Relaxed surfaces of Ru3Si3Y2 (P4/nmm)

Miller indices refer to the conventional cell with roughly a = 4.2 Å, c = 16.0 Å. A slab's termination, or an adsorbate's site, needn't be the most stable one. Unless it was free, the lattice is the bulk crystal's, which may come from another functional.

A (001) slab (6 Ru, 6 Si and 4 Y atoms), relaxed in r2SCAN:
16
Lattice="4.1817 0 0 0 4.1817 0 0 0 28.9597" pbc="T T F"
Y 2.091 0 7.689
Si 0 2.091 8.504
Ru 0 0 9.696
Ru 2.091 2.091 9.696
Si 2.091 0 10.848
Y 0 2.091 12.119
Si 2.091 0 13.373
Ru 0 0 14.48
Ru 2.091 2.091 14.48
Si 0 2.091 15.587
Y 2.091 0 16.841
Si 0 2.091 18.111
Ru 0 0 19.263
Ru 2.091 2.091 19.263
Si 2.091 0 20.456
Y 0 2.091 21.271

A (100) slab (18 Ru, 18 Si and 12 Y atoms), relaxed in r2SCAN:
48
Lattice="4.1817 0 0 0 16.0059 0 0 0 25.7543" pbc="T T F"
Y 2.091 6.679 7.547
Si 2.091 3.598 7.634
Si 2.091 1.046 7.667
Ru 0 4.749 7.707
Si 2.091 10.077 7.683
Ru 0 11.199 7.728
Ru 0 15.94 7.733
Y 2.091 13.632 7.845
Y 0 2.349 9.705
Ru 2.091 4.789 9.725
Si 0 5.983 9.712
Y 0 9.148 9.653
Ru 2.091 11.238 9.787
Si 0 12.363 9.785
Si 0 14.873 9.802
Ru 2.091 15.981 9.771
Ru 0 0.01 11.847
Si 2.091 1.128 11.835
Si 2.091 3.642 11.81
Ru 0 4.789 11.802
Y 2.091 6.858 11.817
Si 2.091 10.019 11.855
Ru 0 11.21 11.859
Y 2.091 13.605 11.867
Y 0 2.401 13.887
Ru 2.091 4.796 13.895
Si 0 5.987 13.9
Y 0 9.148 13.937
Si 0 12.364 13.945
Si 0 14.878 13.919
Ru 2.091 15.996 13.907
Ru 2.091 11.217 13.952
Ru 0 0.025 15.983
Si 2.091 1.133 15.953
Si 2.091 3.643 15.969
Ru 0 4.768 15.967
Si 2.091 10.023 16.042
Ru 0 11.217 16.029
Y 2.091 13.656 16.049
Y 2.091 6.858 16.101
Y 0 2.374 17.909
Ru 2.091 0.066 18.021
Ru 2.091 4.807 18.026
Ru 2.091 11.257 18.047
Si 0 5.929 18.071
Si 0 12.408 18.12
Si 0 14.959 18.087
Y 0 9.327 18.208

A (113) slab (24 Ru, 24 Si and 16 Y atoms), relaxed in r2SCAN:
64
Lattice="5.9138 0 0 2.9569 18.2997 0 0 0 25.0451" pbc="T T F"
Si 4.436 4.509 7.703
Si 7.393 17.062 8.022
Y 1.479 5.1 8.083
Si 7.393 11.559 8.269
Ru 2.978 2.775 8.464
Ru 5.894 2.775 8.465
Y 4.436 18.171 8.631
Ru 3.016 15.485 8.748
Ru 5.856 15.484 8.748
Y 4.436 12.576 8.861
Y 4.435 7.445 9.017
Ru 2.938 9.901 8.984
Ru 5.934 9.901 8.984
Si 4.436 1 9.089
Si 7.393 13.776 9.363
Si 1.479 8.113 9.557
Si 1.479 3.052 10.281
Y 4.436 3.848 10.588
Si 4.436 15.709 10.578
Si 4.435 10.124 10.761
Ru 2.97 1.269 10.965
Ru 5.902 1.269 10.965
Y 7.393 16.748 11.101
Ru 2.951 13.988 11.222
Ru 5.92 13.988 11.222
Y 7.392 11.188 11.337
Ru 2.959 8.373 11.443
Ru 5.912 8.373 11.443
Y 1.477 5.898 11.81
Si 4.435 17.894 11.773
Si 4.435 12.314 12.003
Si 4.435 6.646 12.208
Si 4.436 1.62 12.837
Si 7.392 14.252 13.042
Y 1.48 2.368 13.235
Si 1.478 8.672 13.272
Ru 2.955 18.193 13.602
Ru 5.916 18.193 13.602
Y 4.435 15.378 13.708
Ru 2.963 12.578 13.823
Ru 5.908 12.578 13.823
Y 4.435 9.818 13.944
Ru 2.969 6.997 14.08
Ru 5.901 6.998 14.08
Si 7.392 16.442 14.284
Y 4.435 4.418 14.457
Si 7.392 10.857 14.467
Si 1.478 5.214 14.764
Si 1.478 0.153 15.488
Si 4.435 12.79 15.682
Y 4.436 0.821 16.028
Si 4.435 7.266 15.956
Ru 2.976 16.665 16.062
Ru 5.894 16.665 16.061
Y 7.392 13.99 16.184
Ru 2.898 11.081 16.297
Ru 5.971 11.081 16.297
Y 1.478 8.395 16.414
Ru 2.977 5.491 16.58
Ru 5.893 5.491 16.581
Si 4.435 15.007 16.776
Y 1.477 3.166 16.962
Si 4.435 9.504 17.023
Si 4.435 3.757 17.342

A (111) slab (24 Ru, 24 Si and 16 Y atoms), relaxed in r2SCAN:
64
Lattice="5.9138 0 0 2.9569 16.2767 0 0 0 26.5291" pbc="T T F"
Si 1.478 0.757 7.79
Y 4.435 1.949 8.161
Ru 2.901 11.031 8.225
Ru 5.97 11.031 8.225
Si 1.479 3.117 8.278
Si 4.436 5.743 8.628
Y 1.478 6.38 8.658
Y 4.435 8.905 8.896
Ru 2.888 15.731 8.963
Ru 5.983 15.731 8.963
Si 7.392 9.552 9.328
Ru 2.976 4.2 9.682
Ru 5.895 4.2 9.682
Si 4.435 11.901 9.737
Y 7.392 12.995 9.909
Si 4.435 14.366 10.134
Si 4.435 0.283 10.612
Y 1.478 1.44 10.799
Si 4.435 2.773 10.99
Ru 2.961 10.497 11.007
Ru 5.91 10.497 11.007
Si 1.478 5.099 11.382
Y 4.435 5.969 11.66
Ru 2.956 15.166 11.807
Ru 5.915 15.166 11.807
Y 7.392 8.207 12.037
Si 4.435 9.074 12.235
Ru 2.952 3.638 12.605
Ru 5.919 3.638 12.605
Si 7.392 11.341 12.666
Y 4.435 12.591 12.855
Si 7.392 13.836 13.093
Si 4.435 16.032 13.436
Y 4.435 1 13.674
Si 1.478 2.25 13.863
Ru 2.952 9.953 13.924
Ru 5.919 9.953 13.924
Si 4.435 4.517 14.295
Y 1.478 5.384 14.492
Ru 2.958 14.702 14.722
Ru 5.912 14.702 14.722
Y 4.435 7.622 14.869
Si 7.392 8.492 15.147
Ru 2.961 3.094 15.522
Ru 5.91 3.094 15.522
Si 4.435 10.818 15.539
Y 7.392 12.151 15.73
Si 4.435 13.307 15.917
Si 7.392 15.502 16.395
Y 1.478 0.596 16.62
Si 4.435 1.689 16.792
Ru 2.976 9.391 16.848
Ru 5.894 9.391 16.848
Si 1.478 4.039 17.201
Y 4.435 4.685 17.633
Ru 3.025 14.137 17.566
Ru 5.845 14.137 17.566
Y 1.479 7.211 17.871
Si 4.435 7.847 17.902
Ru 2.901 2.56 18.304
Ru 5.97 2.56 18.304
Si 7.392 10.474 18.251
Y 4.435 11.642 18.368
Si 7.392 12.834 18.739

A (213) slab (36 Ru, 36 Si and 24 Y atoms), relaxed in r2SCAN:
96
Lattice="9.3506 0 0 -1.8701 16.9607 0 0 0 26.362" pbc="T T F"
Si -0.825 11.801 7.862
Si 1.88 14.628 7.905
Ru 6.659 13.06 8.391
Ru 4.891 1.739 8.467
Y 4.63 15.997 8.538
Y -0.894 8.714 8.647
Ru 0.982 6.786 8.657
Si 9.233 0.467 8.827
Si 2.852 2.755 8.882
Y 1.918 11.51 8.852
Ru 0.064 13.702 8.971
Ru 7.43 1.812 9.32
Si 7.465 15.026 9.436
Y 5.577 4.377 9.476
Ru 3.61 6.962 9.503
Si 4.673 12.47 9.541
Si 8.453 5.917 9.747
Si 1.847 8.52 9.928
Ru 2.847 14.026 9.892
Ru 0.939 2.144 10.042
Y 0.914 16.669 10.007
Y 4.727 9.368 10.223
Ru 6.559 7.215 10.281
Si 5.604 1.104 10.58
Si 8.43 3.565 10.565
Y 7.476 11.992 10.67
Ru 5.61 14.311 10.8
Ru 3.731 2.473 11.018
Y 1.879 5.089 11.031
Ru 0.003 7.601 11.187
Si 0.941 13.178 11.15
Si 3.759 15.702 11.372
Si 4.643 6.522 11.538
Si 7.487 8.983 11.63
Ru -0.926 14.65 11.614
Y 8.399 0.241 11.796
Ru 6.555 2.829 11.868
Ru 2.796 7.928 12.061
Si 1.841 1.731 12.22
Y 0.954 10.185 12.294
Si 4.651 4.148 12.407
Y 3.745 12.648 12.378
Ru 1.871 14.924 12.543
Ru 0.013 3.123 12.714
Y 7.49 5.664 12.816
Ru 5.599 8.241 12.873
Si 6.56 13.805 12.944
Si -0.008 16.317 13.037
Si 0.943 7.139 13.325
Si 3.725 9.651 13.418
Y 4.665 0.832 13.546
Ru 4.686 15.215 13.489
Ru 2.792 3.373 13.648
Ru -0.936 8.532 13.819
Si 7.505 2.347 13.955
Y 6.541 10.809 13.984
Si 0.964 4.765 14.142
Y -0.019 13.271 14.068
Ru 7.489 15.528 14.301
Ru 5.601 3.667 14.494
Y 3.757 6.255 14.566
Ru 1.861 8.806 14.748
Si 2.798 14.473 14.732
Si 5.643 16.934 14.824
Si 6.527 7.754 14.99
Si -0.006 10.278 15.212
Ru 0.932 15.855 15.175
Y 0.927 1.406 15.331
Ru 8.425 4.022 15.344
Ru 4.675 9.145 15.562
Y 2.81 11.464 15.692
Si 3.726 2.931 15.797
Si 6.552 5.392 15.782
Y 5.558 14.088 16.139
Ru 3.727 16.241 16.081
Ru 1.867 4.351 16.32
Y 0.021 6.787 16.355
Si -0.912 14.936 16.434
Ru 7.439 9.43 16.47
Si 3.703 0.578 16.615
Si 5.613 10.986 16.821
Y 6.579 2.119 16.886
Si 2.82 8.43 16.926
Ru 6.675 16.494 16.859
Ru 4.725 4.683 17.042
Ru 0.871 9.754 17.391
Si -0.047 3.74 17.48
Si 2.923 6.028 17.535
Y -0.983 11.946 17.51
Y 1.829 14.742 17.715
Ru -0.047 16.67 17.705
Y 5.656 7.459 17.824
Ru 7.265 4.756 17.895
Ru 3.626 10.396 17.971
Si -0.945 8.828 18.457
Si 1.76 11.655 18.5

A (212) slab (36 Ru, 36 Si and 24 Y atoms), relaxed in r2SCAN:
96
Lattice="9.3506 0 0 1.8701 16.4371 0 0 0 26.0575" pbc="T T F"
Y 9.315 10.042 7.94
Ru 1.956 5.62 7.998
Y 2.742 14.502 8.055
Ru 8.58 0.731 8.201
Si 6.432 4.325 8.283
Ru 7.623 12.289 8.397
Si 5.465 15.967 8.399
Si 9.398 6.859 8.54
Si 2.671 11.037 8.518
Si 6.594 1.925 8.725
Ru 4.659 5.679 8.847
Si 5.655 13.59 8.899
Ru 1.779 0.809 9.011
Y 2.811 7.911 9.075
Y 5.693 10.582 9.218
Ru 10.224 12.43 9.162
Y 9.343 3.446 9.333
Y 8.419 15.116 9.499
Ru 7.495 5.929 9.583
Ru 4.671 1.034 9.795
Si 2.827 4.789 9.975
Ru 3.748 12.605 9.98
Si 5.625 7.326 10.212
Si 11.205 16.381 10.217
Si 8.393 11.401 10.41
Si 2.807 2.364 10.484
Ru 0.949 6.12 10.601
Si 1.852 13.956 10.732
Ru 7.481 1.279 10.791
Y 8.413 8.379 11.047
Ru 6.535 12.82 10.963
Y 5.591 3.814 11.165
Y 4.665 15.407 11.344
Y 1.827 10.832 11.434
Ru 3.768 6.379 11.489
Ru 0.938 1.507 11.684
Si 8.39 5.258 11.706
Si 5.594 0.415 11.906
Ru 9.334 13.074 11.851
Si 1.884 7.716 12.125
Si 4.673 11.881 12.109
Si 8.413 2.809 12.329
Ru 6.554 6.599 12.358
Si 7.455 14.379 12.503
Ru 3.743 1.706 12.565
Y 4.699 8.811 12.707
Ru 2.813 13.277 12.755
Y 1.888 4.238 12.909
Y 10.267 15.817 13.148
Ru 9.343 6.777 13.302
Y 7.457 11.243 13.351
Ru 6.543 1.912 13.492
Si 4.701 5.675 13.554
Si 1.872 0.808 13.729
Ru 5.602 13.455 13.699
Si 7.483 8.173 13.948
Si 10.271 12.338 13.933
Si 4.692 3.202 14.151
Ru 2.821 6.98 14.207
Ru 9.347 2.11 14.374
Si 3.766 14.797 14.351
Y 10.329 9.222 14.623
Ru 8.388 13.676 14.569
Y 7.491 4.648 14.713
Y 6.565 16.24 14.892
Y 3.742 11.675 15.011
Ru 5.621 7.234 15.095
Ru 2.804 2.338 15.266
Si 0.953 6.098 15.325
Ru 1.856 13.934 15.457
Si 7.479 1.253 15.574
Si 3.762 8.653 15.647
Si 0.95 3.674 15.841
Si 6.531 12.728 15.846
Ru 8.407 7.449 16.077
Si 9.329 15.265 16.082
Ru 5.614 2.583 16.262
Ru 4.661 14.125 16.474
Y 3.737 4.938 16.558
Y 0.943 0.171 16.724
Y 6.462 9.472 16.84
Ru 1.932 7.624 16.895
Ru 8.506 2.809 17.046
Y 9.345 12.143 16.983
Si 6.501 6.464 17.158
Ru 7.497 14.375 17.21
Si 3.692 1.692 17.332
Si 9.484 9.018 17.539
Si 2.758 13.195 17.517
Si 6.691 4.087 17.659
Ru 4.532 7.765 17.661
Si 5.723 15.729 17.775
Ru 1.706 2.886 17.857
Y 9.413 5.552 18.003
Y 2.841 10.012 18.117
Ru 10.199 14.434 18.06

A (102) slab (18 Ru, 18 Si and 12 Y atoms), relaxed in r2SCAN:
48
Lattice="4.1817 0 0 0 18.0592 0 0 0 26.3742" pbc="T T F"
Si 2.091 9.293 7.615
Si 0 14.292 8.141
Ru 0 10.108 8.197
Si 2.091 1.102 8.556
Ru 2.091 15.156 8.652
Y 0 7.394 8.873
Ru 0 2.106 9.058
Y 2.091 12.213 9.309
Y 2.091 3.895 9.781
Y 0 17.216 9.808
Ru 2.091 9.076 9.97
Ru 0 14.218 10.471
Si 0 10.077 10.553
Ru 2.091 1.271 10.924
Si 2.091 15.197 11.008
Si 2.091 6.951 11.155
Si 0 2.361 11.439
Ru 0 8.029 11.734
Si 0 12.229 11.762
Ru 2.091 13.212 12.26
Si 2.091 17.376 12.268
Y 0 5.231 12.631
Ru 0 0.357 12.782
Y 2.091 10.152 12.943
Y 0 15.316 13.431
Ru 2.091 7.051 13.593
Y 2.091 2.177 13.743
Si 0 8.091 14.106
Ru 0 12.255 14.114
Si 2.091 13.238 14.612
Ru 2.091 17.438 14.64
Si 2.091 5.047 14.935
Si 0 0.457 15.219
Si 0 10.27 15.366
Ru 0 6.137 15.45
Si 2.091 15.39 15.821
Ru 2.091 11.249 15.904
Ru 0 16.391 16.404
Y 0 3.513 16.593
Y 2.091 8.251 16.566
Y 0 13.254 17.066
Ru 2.091 5.302 17.316
Y 2.091 0.014 17.501
Ru 0 10.311 17.723
Si 0 6.306 17.818
Si 2.091 11.175 18.233
Ru 2.091 15.359 18.177
Si 0 16.175 18.759

A (101) slab (18 Ru, 18 Si and 12 Y atoms), relaxed in r2SCAN:
48
Lattice="4.1817 0 0 0 16.5431 0 0 0 27.0538" pbc="T T F"
Ru 2.091 4.346 7.841
Si 0 5.396 8.109
Y 2.091 13.285 8.226
Ru 0 15.452 8.531
Y 0 8.602 8.625
Si 2.091 0.002 8.754
Si 2.091 2.503 9.318
Ru 2.091 10.373 9.359
Si 0 11.451 9.53
Ru 0 3.585 9.682
Y 2.091 5.631 10.215
Si 0 13.879 10.26
Ru 2.091 14.959 10.524
Si 2.091 8.667 11.014
Y 0 0.757 11.082
Ru 0 9.785 11.292
Ru 2.091 2.991 11.683
Y 2.091 12.116 11.934
Si 0 4.155 11.977
Ru 0 14.448 12.521
Si 2.091 15.515 12.837
Y 0 7.274 12.871
Ru 2.091 9.293 13.33
Si 2.091 1.398 13.45
Si 0 10.389 13.604
Ru 0 2.493 13.724
Y 2.091 4.512 14.182
Si 0 12.814 14.217
Ru 2.091 13.882 14.533
Si 2.091 7.631 15.076
Y 0 16.213 15.12
Ru 0 8.795 15.371
Ru 2.091 2.001 15.762
Si 0 3.12 16.04
Y 2.091 11.029 15.971
Ru 0 13.371 16.53
Y 0 6.155 16.839
Si 2.091 14.45 16.794
Ru 2.091 8.202 17.372
Si 2.091 0.336 17.524
Ru 0 1.414 17.695
Si 0 9.283 17.736
Si 0 11.784 18.3
Y 2.091 3.185 18.429
Ru 2.091 12.877 18.523
Y 0 15.044 18.828
Si 2.091 6.39 18.945
Ru 0 7.44 19.213

A (103) slab (24 Ru, 24 Si and 16 Y atoms), relaxed in r2SCAN with the first 36 atoms held:
64
Lattice="4.1817 0 0 0 20.3364 0 0 0 30.8741" pbc="T T F"
Y 0 3.353 12.047
Si 2.091 13.468 12.005
Y 2.091 0.216 12.245
Si 0 10.437 12.286
Ru 2.091 17.634 12.614
Ru 2.091 11.308 12.969
Y 2.091 8.151 13.151
Ru 2.091 4.981 13.323
Si 0 18.574 13.35
Si 2.091 15.449 13.558
Si 0 5.877 14.025
Si 2.091 2.752 14.232
Ru 0 16.345 14.26
Y 0 13.174 14.432
Ru 0 10.018 14.614
Ru 0 3.691 14.969
Y 0 0.773 15.338
Si 2.091 10.888 15.296
Y 2.091 17.973 15.536
Si 0 7.858 15.578
Ru 2.091 15.055 15.905
Ru 2.091 8.728 16.26
Y 2.091 5.572 16.442
Ru 2.091 2.402 16.614
Si 0 15.994 16.642
Si 2.091 12.869 16.849
Si 0 3.297 17.316
Si 2.091 0.172 17.524
Ru 0 13.765 17.551
Y 0 10.595 17.723
Ru 0 7.438 17.905
Ru 0 1.112 18.26
Si 2.091 8.309 18.588
Y 0 18.53 18.629
Y 2.091 15.393 18.827
Si 0 5.278 18.869
Si 2.091 8.188 7.75
Ru 0 8.893 8.477
Y 0 6.167 8.735
Si 0 13.056 9.037
Ru 2.091 13.806 9.684
Y 2.091 10.79 9.871
Ru 2.091 7.594 10.061
Si 2.091 18.066 10.311
Si 0 8.485 10.805
Si 2.091 5.341 10.944
Ru 0 18.93 11.005
Y 0 15.737 11.133
Ru 0 12.596 11.324
Ru 0 6.26 11.653
Ru 2.091 12.486 19.221
Ru 2.091 6.15 19.55
Y 2.091 3.009 19.741
Si 0 13.406 19.93
Ru 2.091 20.153 19.869
Si 2.091 10.262 20.069
Si 0 0.68 20.563
Ru 0 11.152 20.813
Y 0 7.957 21.003
Ru 0 4.94 21.19
Si 2.091 5.69 21.837
Y 2.091 12.58 22.139
Ru 2.091 9.853 22.397
Si 0 10.558 23.124

A (112) slab (24 Ru, 24 Si and 16 Y atoms), relaxed in r2SCAN with the first 26 atoms held:
64
Lattice="5.9138 0 0 0 17.0635 0 0 0 26.7214" pbc="T T F"
Si 4.435 1.861 11.296
Ru 0 15.014 11.427
Ru 2.957 15.014 11.427
Si 4.435 11.103 11.559
Y 1.478 12.277 11.992
Si 1.478 4.048 12.104
Y 4.435 4.869 12.407
Si 4.435 13.464 12.431
Ru 0 9.523 12.551
Ru 2.957 9.523 12.551
Ru 0 2.416 13.077
Ru 2.957 2.416 13.077
Y 1.478 7.07 13.221
Si 1.478 15.539 13.197
Si 4.435 7.892 13.524
Y 4.435 16.726 13.636
Si 1.478 0.836 14.07
Ru 0 13.989 14.201
Ru 2.957 13.989 14.201
Si 1.478 10.079 14.332
Y 4.435 11.252 14.766
Si 4.435 3.023 14.878
Y 1.478 3.845 15.181
Si 1.478 12.439 15.204
Ru 0 8.499 15.325
Ru 2.957 8.499 15.325
Si 1.478 0.443 7.789
Y 4.435 1.55 8.349
Si 1.478 2.668 8.667
Ru 3.023 16.018 8.722
Ru 5.847 16.018 8.722
Si 1.478 12.115 8.901
Y 4.435 13.222 9.304
Si 4.435 5.184 9.438
Y 1.478 5.799 9.579
Si 1.478 14.468 9.637
Ru 0.018 10.585 9.85
Ru 2.939 10.585 9.85
Ru 2.972 3.489 10.252
Ru 5.899 3.489 10.252
Y 4.435 8.192 10.294
Si 4.435 16.573 10.482
Si 1.478 8.927 10.729
Y 1.478 0.613 10.879
Ru 2.963 1.393 15.837
Ru 5.908 1.393 15.837
Si 4.435 14.479 15.998
Y 4.435 6.017 16.079
Si 1.478 6.831 16.264
Y 1.478 15.784 16.489
Si 4.435 16.845 16.835
Ru 0.037 12.919 16.929
Ru 2.919 12.919 16.929
Si 4.435 9.048 17.13
Y 1.478 10.261 17.425
Si 1.478 2.035 17.635
Si 4.435 11.432 17.855
Ru 2.972 7.391 18.021
Ru 5.899 7.391 18.021
Y 4.435 2.629 18.158
Ru 0.051 0.397 18.474
Ru 2.906 0.397 18.474
Y 1.478 5.137 18.743
Si 4.435 5.797 19.042
